Relaxed structures from a DFT study of CHCCHCCH adsorbed on Al-terminated RuAl(100)

They can include metastable forms and reference structures, such as a clean host or a free molecule. Learned potentials proposed many of the starting structures, and made any amorphous part.

A slab (Al48C5H3Ru36), relaxed in rev-vdW-DF2 with the first 48 atoms held:
92
Lattice="10.7907 0 0 -4.1503 9.9606 0 0 0 25" pbc="T T F"
Al 0 0 6
Al 4.15 0.83 6
Al 8.3 1.66 6
Al 1.66 2.49 6
Al 5.81 3.32 6
Al -0.83 4.15 6
Al 3.32 4.98 6
Al 7.471 5.81 6
Al 0.83 6.64 6
Al 4.98 7.471 6
Al -1.66 8.3 6
Al 2.49 9.131 6
Ru 2.075 0.415 7.496
Ru 6.225 1.245 7.496
Ru -0.415 2.075 7.496
Ru 3.735 2.905 7.496
Ru 7.886 3.735 7.496
Ru 1.245 4.565 7.496
Ru 5.395 5.395 7.496
Ru -1.245 6.225 7.496
Ru 2.905 7.056 7.496
Ru 7.055 7.886 7.496
Ru 0.415 8.716 7.496
Ru 4.565 9.546 7.496
Al 0 0 8.993
Al 4.15 0.83 8.993
Al 8.3 1.66 8.993
Al 1.66 2.49 8.993
Al 5.81 3.32 8.993
Al -0.83 4.15 8.993
Al 3.32 4.98 8.993
Al 7.471 5.81 8.993
Al 0.83 6.64 8.993
Al 4.98 7.471 8.993
Al -1.66 8.3 8.993
Al 2.49 9.131 8.993
Ru 2.075 0.415 10.489
Ru 6.225 1.245 10.489
Ru -0.415 2.075 10.489
Ru 3.735 2.905 10.489
Ru 7.886 3.735 10.489
Ru 1.245 4.565 10.489
Ru 5.395 5.395 10.489
Ru -1.245 6.225 10.489
Ru 2.905 7.056 10.489
Ru 7.055 7.886 10.489
Ru 0.415 8.716 10.489
Ru 4.565 9.546 10.489
Al 0.02 0.016 11.959
Al 4.153 0.834 11.968
Al 8.299 1.668 11.991
Al 1.662 2.483 11.991
Al 5.808 3.316 11.968
Al -0.85 4.134 11.959
Al 3.328 4.982 11.991
Al 7.461 5.797 11.969
Al 0.837 6.665 11.959
Al 4.973 7.446 11.959
Al -1.651 8.314 11.969
Al 2.483 9.129 11.991
Ru 1.221 4.582 13.422
Ru 4.59 9.529 13.422
Ru 2.057 0.451 13.528
Ru 7.904 3.7 13.528
Ru 5.355 5.399 13.528
Ru -1.252 6.23 13.512
Ru 7.063 7.881 13.512
Ru 0.455 8.712 13.528
Ru 6.188 1.27 13.571
Ru -0.415 2.075 13.608
Ru 3.773 2.88 13.57
Ru 2.905 7.055 13.609
Al 4.07 0.71 14.809
Al 5.89 3.44 14.809
Al -0.831 4.172 14.786
Al 7.454 5.786 14.767
Al 0.81 6.633 14.786
Al 5 7.478 14.786
Al -1.644 8.325 14.767
Al 6.641 9.939 14.786
Al 8.325 1.542 14.955
Al 1.636 2.609 14.955
Al 3.201 4.957 14.955
Al 2.609 9.154 14.955
C 6.043 1.367 15.732
C 3.918 2.783 15.732
C 7.096 0.664 16.391
C 4.98 2.075 16.433
C 2.865 3.485 16.391
H 7.103 0.659 17.495
H 4.98 2.075 17.533
H 2.857 3.49 17.494

A slab (Al48C5H3Ru36), relaxed in rev-vdW-DF2 with the first 48 atoms held:
92
Lattice="10.7907 0 0 -4.1503 9.9606 0 0 0 25" pbc="T T F"
Al 0 0 6
Al 4.15 0.83 6
Al 8.3 1.66 6
Al 1.66 2.49 6
Al 5.81 3.32 6
Al -0.83 4.15 6
Al 3.32 4.98 6
Al 7.471 5.81 6
Al 0.83 6.64 6
Al 4.98 7.471 6
Al -1.66 8.3 6
Al 2.49 9.131 6
Ru 2.075 0.415 7.496
Ru 6.225 1.245 7.496
Ru -0.415 2.075 7.496
Ru 3.735 2.905 7.496
Ru 7.886 3.735 7.496
Ru 1.245 4.565 7.496
Ru 5.395 5.395 7.496
Ru -1.245 6.225 7.496
Ru 2.905 7.056 7.496
Ru 7.055 7.886 7.496
Ru 0.415 8.716 7.496
Ru 4.565 9.546 7.496
Al 0 0 8.993
Al 4.15 0.83 8.993
Al 8.3 1.66 8.993
Al 1.66 2.49 8.993
Al 5.81 3.32 8.993
Al -0.83 4.15 8.993
Al 3.32 4.98 8.993
Al 7.471 5.81 8.993
Al 0.83 6.64 8.993
Al 4.98 7.471 8.993
Al -1.66 8.3 8.993
Al 2.49 9.131 8.993
Ru 2.075 0.415 10.489
Ru 6.225 1.245 10.489
Ru -0.415 2.075 10.489
Ru 3.735 2.905 10.489
Ru 7.886 3.735 10.489
Ru 1.245 4.565 10.489
Ru 5.395 5.395 10.489
Ru -1.245 6.225 10.489
Ru 2.905 7.056 10.489
Ru 7.055 7.886 10.489
Ru 0.415 8.716 10.489
Ru 4.565 9.546 10.489
Al 10.784 0.003 11.953
Al 4.176 0.812 11.987
Al 8.304 1.665 11.967
Al 1.651 2.51 11.977
Al 5.805 3.312 11.965
Al -0.824 4.157 11.974
Al 3.312 4.973 11.963
Al 7.477 5.813 11.964
Al 0.82 6.642 12.008
Al 4.986 7.467 11.956
Al -1.643 8.295 12
Al 2.463 9.133 11.982
Ru 2.076 0.431 13.441
Ru -0.395 2.083 13.539
Ru 3.712 2.908 13.511
Ru 7.88 3.734 13.503
Ru 5.4 5.396 13.51
Ru -1.242 6.249 13.528
Ru 2.907 7.048 13.478
Ru 7.047 7.884 13.523
Ru 4.577 9.547 13.485
Ru 6.229 1.237 13.554
Ru 1.247 4.543 13.559
Ru 0.416 8.698 13.694
Al 0.021 0.007 14.751
Al 4.125 0.918 14.82
Al 8.319 1.664 14.779
Al 5.792 3.322 14.773
Al -0.848 4.168 14.785
Al 3.325 4.986 14.778
Al 7.487 5.806 14.784
Al 4.956 7.468 14.773
Al 2.578 9.133 14.794
Al 0.843 6.515 14.933
Al -1.783 8.309 14.927
Al 1.672 2.472 14.981
C 0.764 8.107 16.096
C -0.4 8.892 16.243
H 1.669 8.465 16.675
C 3.841 0.252 16.921
C 1.806 1.901 17.008
C 2.78 1.076 17.14
H 4.799 0.515 17.4
H 1.005 2.08 17.729
